Relaxed structures: Ag3W on amorphous Al2O3

The learned potential PET-MAD made the oxide and the electrode by melting and quenching. DFT then relaxed the atoms toward forces of 0.1 eV/Å.

A periodic stack of oxide and electrode (Ag54Al58O87W18), relaxed in r2SCAN:
217
Lattice="10.5 0 0 0 10.5 0 0 0 27.4574" pbc="T T T"
O 7.722 8.477 0.015
Al 10.036 3.393 0.382
O 2.049 5.994 0.512
O 7.081 5.742 0.632
Al 0.405 6.411 0.654
O 1.324 3.28 1.04
O 4.425 1.744 1.136
O 9.227 1.952 1.177
O 4.251 4.649 1.173
O 6.673 3.266 1.332
O 9.976 5.003 1.282
O 2.635 9.632 1.323
O 6.824 0.264 1.382
Al 5.039 10.439 1.425
Al 10.094 0.414 1.554
Al 7.55 1.806 1.727
Al 7.415 9.064 1.709
O 0.405 7.775 1.842
Al 5.004 3.211 1.947
Al 2.95 5.595 1.931
O 5.634 8.674 1.881
O 1.013 1.087 2.265
Al 7.112 5.946 2.395
Al 1.961 8.405 2.389
O 9.089 9.671 2.35
O 3.226 7.231 2.64
O 7.929 7.513 2.593
Al 1.477 2.922 2.774
Al 2.574 0.411 2.855
Al 9.701 4.774 3.025
O 4.345 0.08 3.115
Al 9.565 7.969 3.112
O 7.984 4.656 3.24
Al 4.875 7.701 3.159
O 2.24 4.688 3.291
O 5.614 6.101 3.292
O 7.574 1.903 3.445
O 2.73 2.035 3.645
O 10.454 3.32 3.638
O 5.425 3.453 3.636
O 10.054 6.277 3.727
O 1.716 9.54 3.75
Al 7.22 3.464 4.346
Al 4.967 4.808 4.725
O 4.962 8.574 4.689
O 9.806 0.663 4.847
O 9.983 8.4 4.833
Al 5.015 10.358 4.767
Al 8.048 1.012 4.894
Al 2.43 5.172 5.098
Al 0.473 9.824 5.069
Al 10.214 2.41 5.197
O 3.896 6.197 5.195
O 6.613 0.212 5.305
Al 2.883 2.231 5.412
Al 10.15 6.688 5.446
O 8.477 2.701 5.545
O 3.57 3.843 5.553
O 6.494 4.575 5.587
O 3.729 0.663 5.792
O 1.246 2.515 5.936
O 1.171 6.003 5.908
Al 4.605 7.547 6.109
O 8.808 6.128 6.341
O 1.246 10.041 6.565
Al 7.19 5.713 6.756
O 6.014 6.97 6.92
O 3.517 8.486 7.038
Al 2.901 10.106 7.078
Ag 1.636 7.127 8.088
Ag 6.05 2.232 8.38
Ag 7.995 0.269 8.485
Ag 0.373 0.504 8.644
Ag 9.28 2.832 8.637
Ag 9.722 5.682 8.552
Ag 4.404 4.38 8.965
Ag 9.541 8.511 8.999
Ag 5.224 10.105 9.011
Ag 3.187 1.58 9.125
Ag 1.59 4.175 9.176
Ag 7.163 4.67 9.168
Ag 5.717 7.316 9.242
Ag 2.538 9.353 9.751
Ag 3.134 6.463 10.338
Ag 0.489 6.961 10.759
Ag 7.392 9.295 10.795
Ag 8.186 6.6 10.877
Ag 8.674 1.365 11.007
Ag 1.061 1.929 11
Ag 9.92 4.227 11.033
Ag 5.527 1.551 11.069
Ag 3.398 3.56 11.448
Ag 0.309 9.767 11.4
Ag 5.426 5.714 11.599
W 4.677 8.726 11.613
Ag 7.29 3.644 11.748
W 3.108 0.155 12.27
W 2.454 8.198 12.615
Ag 1.246 5.298 12.988
Ag 8.807 10.088 13.222
W 5.985 10.228 13.173
W 7.305 7.57 13.376
Ag 9.7 2.415 13.47
Ag 8.907 5.176 13.483
Ag 10.271 7.662 13.531
Ag 1.887 2.545 13.668
W 4.588 2.173 13.844
W 4.824 7.285 13.914
W 3.783 4.848 14.005
W 7.031 1.974 14.051
W 6.219 4.64 14.128
Ag 0.929 10.406 14.227
W 3.808 9.7 14.506
Ag 2.201 7.22 15.29
W 6.889 9.077 15.281
Ag 0.048 5.429 15.64
Ag 8.86 0.501 15.836
W 6.988 6.418 15.753
W 3.421 1.254 15.957
Ag 0.406 2.218 16.024
Ag 8.355 3.738 15.998
W 5.895 0.905 16.1
W 5.384 3.416 16.183
Ag 9.438 8.105 16.168
Ag 2.35 4.031 16.266
W 4.562 5.861 16.411
W 4.794 8.348 16.49
Ag 1.448 9.475 16.866
Ag 1.481 6.338 17.922
Ag 9.06 5.948 18.023
Ag 7.302 9.721 18.033
Ag 7.617 2.147 18.112
Ag 2.014 1.773 18.348
Ag 10.003 0.648 18.384
Ag 10.167 3.551 18.439
Ag 6.496 4.945 18.387
Ag 3.618 9.923 18.497
Ag 4.921 1.771 18.625
Ag 3.791 4.275 18.574
Ag 10.128 8.419 18.818
Ag 4.085 7.061 18.884
O 2.655 3.742 20.386
Al 8.722 4.343 20.721
O 7.075 4.998 20.727
O 3.787 8.553 20.678
O 6.864 10.093 20.93
Al 1.755 2.428 21.094
O 9.439 8.169 21.079
O 8.344 2.563 21.158
Al 2.505 5.245 21.218
O 0.253 3.381 21.333
O 1.623 6.831 21.315
O 6.312 7.679 21.336
Al 5.283 9.207 21.285
O 0.703 0.953 21.523
Al 7.84 8.645 21.479
Al 5.911 5.941 21.575
Al 7.231 1.245 21.659
O 4.159 5.667 21.686
O 9.615 5.459 21.981
Al 10.435 7.041 21.957
Al 9.785 1.923 22.056
Al 2.876 7.971 22.066
O 5.816 1.853 22.351
O 2.818 1.774 22.504
O 8.662 0.579 22.638
O 1.827 9.171 22.814
O 4.702 9.807 22.785
Al 1.714 0.419 22.857
O 1.943 4.753 22.899
Al 0.194 4.353 22.979
Al 4.393 2.126 23.257
O 7.805 8.585 23.264
O 6.318 5.874 23.375
O 10.184 2.749 23.589
Al 3.454 5.328 23.645
O 3.42 7.175 23.563
O 4.573 3.854 23.731
O 0.136 7.361 23.773
Al 6.747 7.446 24.085
Al 8.491 10.075 24.081
Al 6.184 4.343 24.315
O 0.94 0.223 24.445
O 7.545 3.221 24.386
Al 1.01 8.859 24.42
Al 5.261 10.072 24.384
O 9.977 4.94 24.633
O 6.916 0.087 24.726
O 4.474 1.152 24.807
O 5.417 8.335 24.876
Al 9.365 3.285 25.088
Al 9.586 6.574 25.055
O 9.62 9.165 25.124
Al 7.311 1.691 25.29
O 9.026 1.304 25.41
O 3.319 5.657 25.392
O 7.779 6.843 25.41
Al 3.83 7.424 25.366
O 2.43 8.667 25.739
Al 0.219 0.879 25.952
O 5.884 4.704 26.034
O 0.38 2.752 26.273
O 3.586 3.201 26.521
Al 4.638 1.676 26.641
O 6.333 2.204 26.59
O 1.976 0.911 26.734
O 8.671 3.789 26.732
O 10.143 7.154 26.693
Al 4.216 5.032 26.779
Al 9.339 8.776 26.816
O 4.863 6.905 26.864
Al 6.668 7.037 26.939
Al 2.03 2.651 27.026
Al 2.81 9.893 27.03
O 4.527 10.337 27.065
Al 7.009 4.038 27.239
O 10.237 10.212 27.369

A periodic stack of oxide and electrode (Ag54Al58O87W18), relaxed in r2SCAN:
217
Lattice="10.5 0 0 0 10.5 0 0 0 28.084" pbc="T T T"
Al 0.495 0.325 0.03
Al 8.725 8.605 0.006
O 6.222 3.332 0.255
O 3.551 4.144 0.331
Al 2.811 5.853 0.308
O 8.991 4.444 0.397
O 4.107 1.214 0.529
O 6.285 5.811 0.514
Al 5.859 1.644 0.575
Al 2.95 2.53 0.848
O 1.836 9.759 0.821
Al 3.627 9.955 0.805
O 1.149 5.886 1.031
Al 7.336 4.505 1.097
Al 1.172 7.917 1.052
Al 5.735 7.468 1.196
O 9.89 8.155 1.337
Al 10.165 5.154 1.536
O 4.042 6.638 1.493
O 10.35 0.993 1.692
O 5.025 9.319 1.733
O 6.274 1.282 2.226
O 8.977 6.096 2.436
O 2.459 2.34 2.54
O 8.132 9.63 2.49
O 0.285 3.946 2.636
O 6.721 7.484 2.639
Al 0.665 2.228 2.659
O 1.98 7.75 2.666
Al 6.382 10.032 2.732
O 7.431 3.999 2.757
Al 8.588 7.882 2.816
Al 3.321 6.542 3.142
Al 9.367 0.316 3.187
Al 6.732 2.552 3.558
O 2.739 4.929 3.603
Al 8.119 5.374 3.866
O 8.035 1.312 3.986
O 0.087 1.412 4.088
O 4.955 2.859 4.064
Al 3.143 3.134 4.085
Al 1.088 8.232 4.077
O 10.186 9.31 4.135
Al 0.873 4.821 4.222
O 6.029 9.41 4.321
Al 6.211 7.497 4.425
O 4.307 7.265 4.462
O 8.296 7.284 4.531
O 6.447 5.665 4.622
O 9.558 4.749 4.737
O 0.954 6.594 4.785
O 1.531 3.348 5.057
O 2.246 9.086 5.066
O 7.163 3.164 5.348
O 3.398 1.598 5.507
Al 0.508 2.021 5.676
Al 7.988 1.561 5.794
Al 5.035 2.303 5.841
Al 3.473 8.007 5.856
Al 2.745 0.054 6.003
Al 6.429 4.638 6.044
Al 10.11 9.7 6.01
Al 5.97 9.737 6.059
O 6.207 0.994 6.203
O 6.6 8.04 6.296
O 8.628 10.492 6.3
O 0.988 0.411 6.364
O 9.496 2.608 6.445
Al 8.233 7.28 6.355
Al 9.374 4.412 6.464
O 4.211 9.527 6.475
Al 0.847 6.721 6.637
O 9.965 7.983 6.614
O 5.038 3.837 6.713
O 7.919 5.466 6.776
O 2.506 7.128 6.969
O 0.231 5.209 7.163
Ag 4.138 3.899 8.945
Ag 10.016 2.255 8.955
Ag 6.49 6.269 9.098
Ag 3.582 6.657 9.091
Ag 7.771 0.608 9.162
Ag 8.63 8.231 9.257
Ag 4.95 1.185 9.355
Ag 2.216 1.792 9.442
Ag 1.162 4.559 9.409
Ag 5.912 8.988 9.479
Ag 0.363 10.139 9.473
Ag 3.069 9.454 9.697
Ag 0.773 7.379 9.952
Ag 6.832 3.267 10.08
Ag 8.972 5.649 10.287
Ag 5.063 5.291 11.219
Ag 9.366 3.146 11.351
Ag 8.984 9.907 11.417
Ag 2.859 3.675 11.459
W 6.498 0.851 11.737
Ag 2.906 6.918 11.747
W 7.171 7.438 11.714
Ag 3.443 0.925 11.933
Ag 4.787 8.993 12.002
Ag 1.483 9.233 12.108
Ag 0.524 5.275 12.182
Ag 0.498 1.214 12.294
W 7.362 4.607 12.724
W 5.402 2.731 12.94
W 8.172 1.642 13.471
W 8.859 6.925 13.521
W 7.162 9.319 13.547
W 5.934 6.535 13.702
Ag 1.537 3.155 13.847
Ag 3.375 5.245 13.847
Ag 1.105 7.254 13.973
W 9.725 9.524 14.037
W 9.352 4.057 14.208
Ag 3.618 8.285 14.336
Ag 2.413 0.462 14.477
W 5.467 0.584 14.542
W 6.708 3.262 15.073
W 10.21 1.326 15.209
Ag 3.807 2.865 15.441
W 7.621 6.032 15.513
W 6.155 8.475 15.728
W 7.767 0.642 15.784
W 8.61 8.541 16.101
Ag 4.935 5.479 16.162
Ag 10.278 6.119 16.187
Ag 0.99 9.147 16.153
Ag 2.494 6.635 16.322
W 8.88 3.144 16.478
Ag 1.261 3.832 16.542
Ag 3.804 9.711 16.655
Ag 5.397 1.514 17.299
Ag 2.099 1.232 17.443
Ag 9.904 0.153 17.879
Ag 6.513 4.198 17.96
Ag 3.53 3.954 18.162
Ag 7.072 6.973 18.253
Ag 4.315 7.295 18.28
Ag 7.157 9.735 18.261
Ag 9.145 5.08 18.618
Ag 9.789 7.902 18.65
Ag 1.319 5.992 18.698
Ag 1.949 8.839 18.7
Ag 7.864 1.925 18.802
Ag 0.139 2.778 18.86
Ag 4.509 10.162 19.259
Ag 5.196 2.378 19.806
Ag 6.834 0.19 20.735
O 3.631 8.692 20.996
O 0.227 2.442 21.185
Al 0.664 6.659 21.169
O 6.551 7.08 21.231
O 0.647 9.831 21.474
O 1.534 5.131 21.555
Al 4.952 7.7 21.645
O 6.06 3.152 21.737
Al 10.396 0.892 21.823
O 4.413 5.867 21.844
O 9.565 7.229 21.882
Al 2.223 9.199 21.903
O 8.869 0.06 22.098
Al 0.779 3.655 22.289
Al 5.785 4.789 22.269
Al 7.829 6.918 22.378
O 1.702 7.562 22.433
Al 3.046 4.946 22.514
Al 9.589 8.956 22.57
O 2.453 3.261 22.867
O 6.737 0.61 23.055
O 5.216 8.815 23.05
Al 5.893 2.171 23.238
O 7.151 5.461 23.268
O 7.97 8.372 23.373
O 2.483 10.152 23.411
O 10.367 4.462 23.496
O 10.277 1.301 23.634
Al 8.416 1.143 23.704
O 4.816 3.982 23.68
Al 6.758 9.533 23.923
O 4.478 1.253 23.98
O 3.002 5.743 24.134
Al 2.052 7.218 24.104
O 0.037 9.155 24.067
Al 4.131 9.806 24.126
Al 3.206 2.418 24.216
O 7.414 2.724 24.163
Al 0.965 0.192 24.543
Al 7.281 4.405 24.747
Al 10.378 5.244 24.99
O 3.144 8.312 24.988
O 8.108 0.024 25.087
O 1.875 1.616 25.106
O 0.647 6.843 25.1
Al 4.205 4.882 25.167
O 5.602 9.548 25.308
O 8.717 4.898 25.645
O 3.263 3.487 25.726
Al 10.427 8.459 25.69
O 5.877 4.667 25.898
Al 1.705 2.848 26.329
O 0.549 4.18 26.336
O 0.753 10.005 26.293
Al 3.421 7.798 26.612
Al 8.273 0.722 26.686
O 9.095 2.192 26.715
O 9.255 7.782 26.7
O 3.995 6.048 26.796
Al 9.377 3.826 26.892
Al 5.931 9.522 27.008
O 6.601 0.62 27.428
O 4.265 9.085 27.449
Al 5.244 4.735 27.607
O 2.124 7.454 27.687
O 9.216 10.276 27.829
O 1.558 2.015 27.903
O 6.883 8.424 28.051

A periodic stack of oxide and electrode (Ag54Al58O87W18), relaxed in r2SCAN:
217
Lattice="10.5 0 0 0 10.5 0 0 0 27.8114" pbc="T T T"
O 4.845 2.445 0.013
O 4.164 5.38 0.004
O 7.01 4.11 0.216
O 10.41 7.402 0.211
O 6.192 10.412 0.222
Al 6.052 8.697 0.406
Al 5.323 4.126 0.463
O 0.583 1.708 0.674
O 7.763 8.206 0.838
Al 0.783 3.477 0.866
Al 2.631 5.378 0.934
Al 5.954 1.373 1.042
O 0.734 9.591 1.239
O 4.528 8.5 1.255
Al 8.103 3.65 1.47
O 2.408 3.716 1.627
O 7.615 1.885 1.689
O 9.864 3.994 1.809
O 1.848 6.562 1.984
Al 0.52 7.857 1.955
Al 1.006 0.629 2.074
O 4.979 4.179 2.24
O 4.942 1.547 2.507
O 6.264 7.022 2.603
Al 3.595 2.92 2.698
O 9.492 6.978 2.659
Al 7.888 7.8 2.655
O 2.515 1.129 2.791
O 7.755 4.772 2.775
Al 8.304 0.748 2.876
Al 4.729 7.915 2.861
O 10.074 0.742 3.074
Al 6.096 5.298 3.075
O 7.73 9.572 3.149
Al 9.542 5.239 3.31
Al 4.006 0.418 3.479
O 3.886 6.606 3.66
Al 2.094 6.58 3.801
O 1.141 8.186 3.758
O 4.569 9.316 3.984
O 0.749 5.321 4.178
O 3.096 3.551 4.318
O 8.127 1.378 4.503
O 7.775 7.561 4.737
O 5.953 5.411 4.785
Al 10.048 0.936 4.876
O 4.02 1.182 5.043
O 0.047 2.624 5.048
O 8.877 4.963 5.03
Al 7.792 9.288 4.966
Al 0.453 8.896 5.282
O 1.169 0.079 5.415
Al 1.545 3.526 5.354
O 9.406 9.8 5.364
Al 7.47 6.005 5.538
Al 4.333 6.134 5.516
O 2.498 6.293 5.613
Al 4.117 2.924 5.739
Al 4.905 9.26 5.872
O 6.546 10.193 5.902
Al 7.175 1.502 5.989
Al 0.804 6.051 5.999
Al 2.656 0.689 6.139
Al 9.432 3.634 6.113
O 5.864 2.663 6.18
O 5.099 7.572 6.2
O 0.162 7.581 6.366
O 2.494 2.444 6.519
O 4.362 4.593 6.549
O 0.51 4.447 6.669
O 3.544 9.856 6.797
O 8.477 2.361 6.862
O 7.314 5.318 7.116
Al 6.005 4.194 7.212
Ag 5.268 7.603 8.991
Ag 8.775 0.733 9.11
Ag 1.694 4.134 9.07
Ag 2.466 6.884 9.112
Ag 3.095 9.767 9.109
Ag 5.949 10.471 9.127
Ag 1.07 1.304 9.205
Ag 10.135 6.347 9.162
Ag 0.223 9.123 9.165
Ag 3.803 2.005 9.305
Ag 6.595 2.804 9.37
Ag 4.656 4.786 9.397
Ag 0.324 3.051 11.328
Ag 8.775 5.041 11.309
Ag 1.096 5.754 11.441
Ag 6.762 7.03 11.391
Ag 1.881 8.454 11.38
Ag 4.686 9.118 11.384
Ag 7.511 9.821 11.366
Ag 5.336 1.396 11.545
Ag 8.165 2.092 11.474
Ag 3.164 3.635 11.522
Ag 3.977 6.397 11.5
Ag 9.595 7.861 11.522
W 10.361 0.219 11.629
W 2.386 0.746 11.807
W 6.155 4.119 11.952
W 0.7 1.503 13.734
Ag 8.52 0.563 13.826
W 3.651 1.957 13.798
W 9.173 3.429 13.751
Ag 1.529 4.194 13.788
Ag 2.221 6.919 13.77
Ag 5.098 7.609 13.802
Ag 7.91 8.304 13.805
W 0.514 9.356 13.771
W 3.043 9.692 13.767
Ag 5.84 10.34 13.808
W 6.477 2.667 13.91
Ag 4.293 4.858 13.877
W 7.201 5.46 13.893
W 9.76 6.057 13.938
W 3.842 0.48 15.819
W 1.724 2.333 15.94
W 9.562 2.347 16.002
W 7.426 4.006 15.998
W 1.349 10.407 16.047
Ag 4.668 3.234 16.148
W 10.328 4.679 16.08
Ag 2.649 5.335 16.121
W 8.434 6.447 16.052
Ag 0.583 7.518 16.053
Ag 3.391 8.106 16.112
Ag 9.018 9.489 16.088
Ag 6.848 1.039 16.199
Ag 5.441 6.088 16.189
Ag 6.167 8.827 16.203
Ag 8.461 0.682 18.417
Ag 3.483 2.034 18.388
Ag 6.325 2.801 18.433
Ag 2.09 7.006 18.359
Ag 2.773 9.797 18.441
Ag 0.675 1.402 18.492
Ag 1.442 4.218 18.458
Ag 4.264 4.824 18.496
Ag 7.049 5.588 18.545
Ag 7.785 8.333 18.501
Ag 0.049 9.116 18.451
Ag 5.548 10.466 18.505
Ag 9.127 3.541 18.588
Ag 4.922 7.624 18.565
Ag 9.793 6.346 18.713
O 3.819 7.607 20.798
O 2.11 4.94 20.879
O 5.526 10.167 20.919
O 9.191 2.999 20.961
Al 2.458 6.596 21.216
O 0.899 7.514 21.406
O 1.154 2.172 21.55
O 6.249 2.693 21.522
Al 7.78 3.715 21.528
O 7.775 5.546 21.517
Al 9.219 6.779 21.512
Al 4.328 9.085 21.572
O 2.755 10.047 21.608
Al 6.4 0.864 21.811
Al 1.179 9.21 21.825
O 10.424 10.429 21.768
Al 9.922 1.732 21.925
O 3.521 2.609 21.989
Al 1.997 3.659 21.977
O 8.466 8.264 21.973
O 8.123 0.784 22.099
Al 2.473 1.169 22.216
Al 4.955 3.461 22.468
Al 8.925 9.784 22.545
O 5.083 5.243 22.55
Al 6.803 5.543 22.999
O 2.656 6.55 23.035
O 9.887 6.295 23.21
O 4.656 8.523 23.264
O 5.633 0.625 23.405
O 7.523 3.924 23.374
Al 4.37 6.697 23.592
Al 1.032 7.06 23.569
O 1.096 8.822 23.569
O 10.023 2.422 23.651
O 1.972 3.806 23.791
O 1.872 0.891 23.86
O 6.347 6.694 24.188
O 4.899 3.232 24.281
O 9.353 10.053 24.264
Al 8.637 3.1 24.533
Al 5.048 9.716 24.646
Al 5.815 1.775 24.732
Al 1.158 2.348 24.691
Al 0.655 10.182 24.666
Al 3.382 4.061 24.911
Al 9.536 5.998 24.966
O 7.567 1.732 25.208
O 3.951 5.765 25.164
O 6.809 9.396 25.223
O 0.712 6.506 25.284
Al 8.225 0.027 25.545
O 9.198 4.411 25.49
Al 6.934 7.642 25.511
O 4.717 0.767 25.648
O 0.344 1.22 25.814
O 4.034 8.651 25.765
O 8.611 7.295 25.909
O 2.677 2.814 25.969
O 1.086 9.329 26.187
Al 4.214 6.826 26.627
Al 3.636 1.547 26.804
Al 2.71 9.103 26.845
O 5.903 7.388 26.917
Al 1.024 6.568 26.981
O 9.157 10.016 26.998
Al 0.515 0.22 27.31
O 2.594 7.321 27.291
Al 9.031 8.28 27.432
O 2.672 0.262 27.472
O 1.244 4.932 27.645

A periodic stack of oxide and electrode (Ag54Al58O87W18), relaxed in r2SCAN:
217
Lattice="10.5 0 0 0 10.5 0 0 0 28.4312" pbc="T T T"
Al 3.3 1.548 0.03
O 4.076 3.12 0.016
O 5.356 7.923 0.219
Al 8.897 5.589 0.297
Al 1.714 5.892 0.255
O 4.721 0.297 0.393
Al 4.098 9.162 0.519
O 8.422 3.881 0.646
O 0.073 5.426 0.728
Al 9.346 9.91 0.717
O 7.911 6.839 0.84
Al 6.412 0.324 0.854
O 6.733 2.038 0.906
Al 5.593 3.44 0.875
O 1.983 7.47 1.033
O 9.434 1.122 1.061
O 0.802 9.823 1.095
O 5.404 5.28 1.272
Al 6.293 6.814 1.343
Al 0.833 1.274 1.408
Al 8.4 2.43 1.726
O 2.668 1.503 1.8
O 2.21 4.956 1.842
Al 3.914 5.03 2.25
O 0.134 2.856 2.329
Al 0.511 4.591 2.287
O 9.187 9.031 2.262
O 3.722 9.151 2.251
O 6.445 10.004 2.48
Al 2.707 7.74 2.621
O 4.549 3.466 2.671
Al 0.35 9.407 2.811
O 6.561 7.38 3.053
Al 7.655 8.823 3.126
O 0.66 0.539 3.245
Al 3.43 2.216 3.209
O 3.931 6.56 3.15
O 7.668 2.351 3.285
Al 4.869 9.953 3.442
O 10.167 5.148 3.642
O 1.323 8.181 3.597
O 4.735 1.168 3.85
Al 0.469 2.108 3.95
O 2.08 2.912 4.258
Al 5.217 7.186 4.274
Al 6.385 1.938 4.4
O 4.85 8.791 4.678
O 8.402 9.214 4.662
O 9.793 1.73 5.182
O 2.025 6.012 5.207
Al 9.865 5.342 5.317
Al 1.271 7.561 5.319
Al 8.64 0.371 5.502
O 6.118 3.272 5.526
O 5.552 6.04 5.543
O 7.016 0.831 5.571
Al 2.073 4.311 5.57
O 10.075 7.09 5.688
O 8.257 5.048 5.971
O 0.386 4.054 6.137
Al 8.913 8.334 6.151
O 1.551 8.99 6.231
Al 5.034 4.446 6.298
O 3.452 3.934 6.484
Al 7.47 3.572 6.706
Al 6.983 6.123 6.674
O 9.508 9.902 6.745
Al 10.238 2.504 6.779
O 7.591 7.662 6.994
O 0.907 1.36 7.329
Al 0.741 10.097 7.332
O 8.669 2.641 7.467
O 6.319 4.706 7.556
Ag 2.61 7.523 8.051
Ag 6.114 0.54 8.236
Ag 3.329 10.247 8.413
Ag 5.398 8.313 8.791
Ag 2.476 2.444 8.917
Ag 8.096 9.026 9.292
Ag 4.205 5.87 9.524
Ag 0.528 8.76 9.605
Ag 9.854 1.028 9.685
Ag 5.94 3.51 10.158
Ag 1.573 5.98 10.44
Ag 4.487 1.074 10.471
Ag 3.24 8.489 10.533
Ag 9.336 6.768 10.626
Ag 7.3 1.109 10.745
Ag 6.634 6.286 10.723
Ag 8.58 3.915 10.777
Ag 1.753 0.419 10.966
Ag 0.716 3.248 11.062
Ag 3.424 3.791 11.131
Ag 6.174 9.034 11.45
W 9.197 9.41 11.861
W 9.745 1.238 12.574
Ag 4.28 7.167 12.618
W 0.97 7.957 12.567
Ag 10.095 5.319 12.825
Ag 5.361 2.04 12.887
Ag 5.506 4.761 12.925
W 3.729 9.892 12.947
Ag 2.605 2.034 13.092
Ag 2.282 5.187 13.257
Ag 7.732 6.638 13.364
W 7.4 0.303 13.476
Ag 8.04 3.402 13.542
W 1.016 10.172 13.682
Ag 0.448 3.157 14.298
W 6.12 8.708 14.383
W 9.219 8.998 14.354
W 0.615 7.228 14.865
W 2.884 8.792 15.001
W 4.852 0.294 15.154
W 9.335 1.038 15.152
Ag 4.139 3.249 15.245
Ag 4.016 6.132 15.16
Ag 6.517 4.92 15.526
Ag 1.99 1.287 15.744
W 6.804 1.923 15.662
Ag 9.336 4.843 15.717
Ag 1.687 4.697 16.205
Ag 8.105 7.243 16.219
W 7.435 9.988 16.414
Ag 0.538 9.507 16.604
W 5.131 8.219 16.743
Ag 2.368 7.195 17.269
W 3.535 10.01 17.348
W 5.554 1.183 17.824
Ag 4.688 5.312 17.758
Ag 2.989 2.717 17.861
Ag 10.228 6.519 17.913
Ag 7.197 3.82 18.022
Ag 8.609 1.428 18.069
Ag 10.293 3.685 18.207
Ag 0.841 1.062 18.463
Ag 9.165 9.142 18.589
W 6.32 9.45 18.588
Ag 6.944 6.682 18.709
Ag 2.108 5.166 19.08
Ag 1.573 8.987 19.268
Ag 4.13 7.677 19.385
Ag 4.941 3.22 19.675
Ag 3.591 0.635 19.909
Ag 6.773 1.213 20.289
O 8.588 5.95 20.29
Al 9.633 4.577 20.787
Al 9.459 7.19 21.127
O 0.068 8.524 21.114
O 0.091 3.075 21.329
O 3.284 4.1 21.261
O 8.627 0.765 21.615
O 0.172 5.833 21.636
O 2.195 1.338 21.744
Al 1.882 3.055 21.728
O 5.975 5.935 21.922
O 8.275 3.829 21.977
O 8.121 8.106 22.133
Al 9.217 2.29 22.155
Al 4.397 5.088 22.175
Al 0.851 8.753 22.623
Al 8.555 9.818 22.564
O 2.506 9.304 22.723
Al 6.992 4.699 22.788
Al 1.554 5.826 22.781
O 3.324 6.428 22.766
Al 6.698 7.296 22.84
Al 2.961 0.594 23.092
O 1.619 4.095 23.197
O 5.463 3.889 23.267
Al 3.626 8.106 23.544
O 5.44 8.335 23.496
O 10.128 9.723 23.47
O 0.959 7.274 23.647
O 3.265 2.187 23.929
O 9.202 2.171 23.941
O 7.396 10.237 23.851
O 7.451 6.041 23.983
O 4.035 10.317 24.283
Al 4.886 2.675 24.504
Al 5.763 9.99 24.514
Al 2.382 3.697 24.77
Al 7.955 1.243 24.988
O 6.148 1.515 24.958
O 9.871 5.161 24.989
Al 9.857 3.37 25.137
O 2.064 5.487 25.186
Al 10.179 9.501 25.205
Al 0.568 6.528 25.297
O 3.13 8.071 25.264
O 9.685 7.745 25.441
Al 8.421 6.365 25.501
O 1.002 2.785 25.583
O 4.004 3.74 25.626
O 1.173 10.227 25.772
O 8.79 10.373 25.928
Al 3.433 9.775 26.023
O 8.513 2.693 26.181
O 5.299 9.342 26.184
Al 3.011 6.559 26.269
O 4.814 6.281 26.39
O 7.36 7.673 26.367
Al 1.527 1.319 26.473
O 3.264 0.999 26.665
Al 5.673 7.725 26.831
O 8.464 5.359 27.016
O 1.268 7.039 27.034
Al 8.313 9.009 26.996
Al 4.465 4.474 27.156
Al 7.803 3.739 27.371
O 6.131 3.992 27.562
O 3.023 5.385 27.7
O 2.882 9.109 27.69
O 9.898 8.843 27.816
O 1.389 1.663 28.172
Al 1.205 8.568 28.159
O 7.638 9.878 28.417
